Relaxed surfaces of Li2PtCl6 (R-3)

Miller indices refer to the conventional cell with roughly a = 6.3 Å, c = 16.8 Å. A slab's termination, or an adsorbate's site, needn't be the most stable one. Unless it was free, the lattice is the bulk crystal's, which may come from another functional.

A (0001) slab (18 Cl, 6 Li and 3 Pt atoms), relaxed in r2SCAN+rVV10:
27
Lattice="6.1075 0 0 -3.0538 5.2893 0 0 0 28.145" pbc="T T F"
Cl -0.964 1.887 6.969
Cl 1.901 3.511 6.969
Cl -0.938 5.18 6.969
Li 0 0 8.299
Li 3.054 1.763 8.346
Pt 0 3.526 8.321
Cl 0.933 1.87 9.673
Cl -1.901 3.546 9.673
Cl 0.968 5.162 9.673
Cl 2.079 0.129 12.722
Cl 4.956 1.736 12.722
Cl 2.126 3.424 12.722
Li 0 3.526 14.039
Li 0 0 14.106
Pt 3.054 1.763 14.073
Cl 3.981 0.102 15.423
Cl 1.151 1.791 15.423
Cl 4.029 3.397 15.423
Cl -0.933 1.656 18.472
Cl 2.086 3.653 18.472
Cl -1.153 5.269 18.472
Pt 0 0 19.825
Li 3.054 1.763 19.799
Li 0 3.526 19.846
Cl 4.206 0.015 21.176
Cl 0.964 1.639 21.176
Cl 3.991 3.635 21.176

A (10-17) slab (30 Cl, 10 Li and 5 Pt atoms), relaxed in r2SCAN+rVV10:
45
Lattice="6.1075 0 0 -3.0538 13.5668 0 0 0 26.7765" pbc="T T F"
Cl 4.142 2.009 7.05
Cl 1.234 3.574 7.6
Li 0.046 1.624 8.307
Cl 4.057 5.071 8.352
Pt 3.097 2.999 8.88
Cl 0.976 6.961 9.194
Cl 2.099 0.953 9.373
Li 0.033 4.668 9.602
Cl -1.889 8.439 9.887
Cl 4.959 2.483 10.186
Li 3.077 6.24 10.363
Cl 0.95 9.957 10.595
Cl 2.093 3.968 10.762
Pt 0.016 7.881 11.113
Cl -2.102 11.788 11.462
Cl -0.916 5.81 11.642
Li 3.062 9.487 11.86
Cl 1.143 13.247 12.169
Cl 1.918 7.323 12.341
Li 0.008 11.081 12.649
Cl 0.925 1.212 12.874
Cl -0.945 8.797 13.032
Pt 3.054 12.699 13.388
Cl 3.999 3.034 13.744
Cl 2.129 10.618 13.903
Li 3.046 0.75 14.128
Cl 1.135 4.508 14.436
Cl -1.143 12.15 14.608
Li -0.008 2.343 14.916
Cl 3.97 6.021 15.134
Cl 5.156 0.043 15.315
Pt 3.038 3.949 15.663
Cl 0.961 7.862 16.014
Cl 2.104 1.873 16.181
Li -0.024 5.59 16.413
Cl -1.905 9.347 16.591
Cl 4.943 3.391 16.889
Li 3.021 7.162 17.175
Cl 0.954 10.878 17.403
Cl 2.078 4.869 17.583
Pt -0.043 8.831 17.896
Cl -1.003 6.759 18.424
Li 3.008 10.206 18.47
Cl 1.82 8.256 19.176
Cl -1.088 9.821 19.727

A (01-15) slab (24 Cl, 8 Li and 4 Pt atoms), relaxed in r2SCAN+rVV10:
36
Lattice="6.1075 0 0 3.0538 10.462 0 0 0 26.7879" pbc="T T F"
Cl 5.089 6.779 7.032
Cl 1.859 5.271 7.832
Li 3.056 7.307 8.196
Cl 5.115 3.943 8.773
Pt 6.106 6.055 8.998
Cl 7.14 8.132 9.199
Cl 2.112 2.187 9.877
Li 3.052 4.525 9.994
Cl 4.245 6.795 10.195
Cl 4.958 0.799 10.798
Li 6.103 3.047 10.913
Cl 7.074 5.352 11.011
Cl 5.142 9.895 11.7
Pt 3.05 1.545 11.917
Cl 4.017 3.659 12.146
Cl 8.232 8.204 12.833
Li 6.11 0.075 12.923
Cl 1.148 2.303 13.034
Cl 4.959 6.799 13.754
Li 6.105 9.027 13.865
Cl 3.983 0.898 13.955
Cl 2.09 5.442 14.642
Pt 3.057 7.557 14.871
Cl 4.02 9.669 15.088
Cl 5.141 3.749 15.777
Li 6.112 6.055 15.875
Cl 7.257 8.302 15.99
Cl 1.863 2.307 16.593
Li 3.056 4.576 16.794
Cl 3.995 6.915 16.911
Cl 5.075 0.969 17.589
Pt 6.109 3.047 17.79
Cl 7.1 5.159 18.015
Li 3.052 1.795 18.592
Cl 4.248 3.831 18.956
Cl 1.019 2.323 19.756

A (10-14) slab (24 Cl, 8 Li and 4 Pt atoms), relaxed in r2SCAN+rVV10:
36
Lattice="6.1075 0 0 0 9.0264 0 0 0 28.234" pbc="T T F"
Cl 4.121 5.141 7.008
Cl 1.211 6.514 7.938
Li 0.029 4.446 8.127
Cl 2.079 3.527 8.983
Pt 3.075 5.632 9.03
Cl 4.034 7.77 9.048
Cl 4.936 4.8 10.161
Li 0.008 7.057 10.154
Cl 0.955 0.351 10.332
Cl 2.07 6.088 11.097
Li 3.06 8.382 11.301
Cl 4.193 1.586 11.369
Pt 6.103 0.764 12.423
Cl 0.922 2.907 12.435
Cl 5.181 7.646 12.419
Li 3.049 2.158 13.529
Cl 1.905 8.96 13.476
Cl 4.017 4.474 13.727
Cl 5.144 1.181 14.507
Li 0.005 3.497 14.705
Cl 1.149 5.722 14.758
Cl 2.132 2.749 15.799
Pt 3.058 4.891 15.811
Cl 3.981 7.035 15.815
Cl 4.968 4.069 16.865
Li 6.102 6.3 16.933
Cl 0.984 8.593 17.137
Cl 2.099 5.304 17.901
Cl 4.225 0.855 18.073
Li 3.045 7.625 18.08
Pt 6.086 0.023 19.204
Cl 5.127 6.911 19.186
Cl 0.974 2.128 19.251
Li 3.025 1.209 20.107
Cl 1.843 8.168 20.296
Cl 5.041 0.514 21.226

A (0001) slab (24 Cl, 8 Li and 4 Pt atoms), relaxed in r2SCAN+rVV10 with the first 12 atoms held:
36
Lattice="6.1075 0 0 -3.0538 5.2893 0 0 0 33.7789" pbc="T T F"
Li 0 3.526 14.039
Li 0 0 14.106
Pt 3.054 1.763 14.073
Cl 3.979 0.107 15.401
Cl 1.157 1.79 15.401
Cl 4.026 3.392 15.401
Cl -0.925 1.656 18.378
Cl 2.082 3.66 18.378
Cl -1.157 5.262 18.378
Pt 0 0 19.706
Li 3.054 1.763 19.673
Li 0 3.526 19.74
Cl -0.961 1.886 6.969
Cl 1.901 3.514 6.969
Cl -0.94 5.179 6.969
Li 0 0 8.303
Li 3.054 1.763 8.343
Pt 0 3.526 8.32
Cl 0.935 1.873 9.675
Cl -1.899 3.543 9.675
Cl 0.964 5.163 9.675
Cl 2.08 0.129 12.717
Cl 4.955 1.737 12.717
Cl 2.126 3.423 12.717
Cl 4.206 0.026 21.062
Cl 0.974 1.634 21.062
Cl 3.982 3.629 21.062
Cl -0.964 1.89 24.104
Cl 1.899 3.509 24.104
Cl -0.935 5.179 24.104
Li 0 0 25.436
Li 3.054 1.763 25.476
Pt 0 3.526 25.459
Cl 0.94 1.874 26.81
Cl -1.901 3.539 26.81
Cl 0.961 5.166 26.81
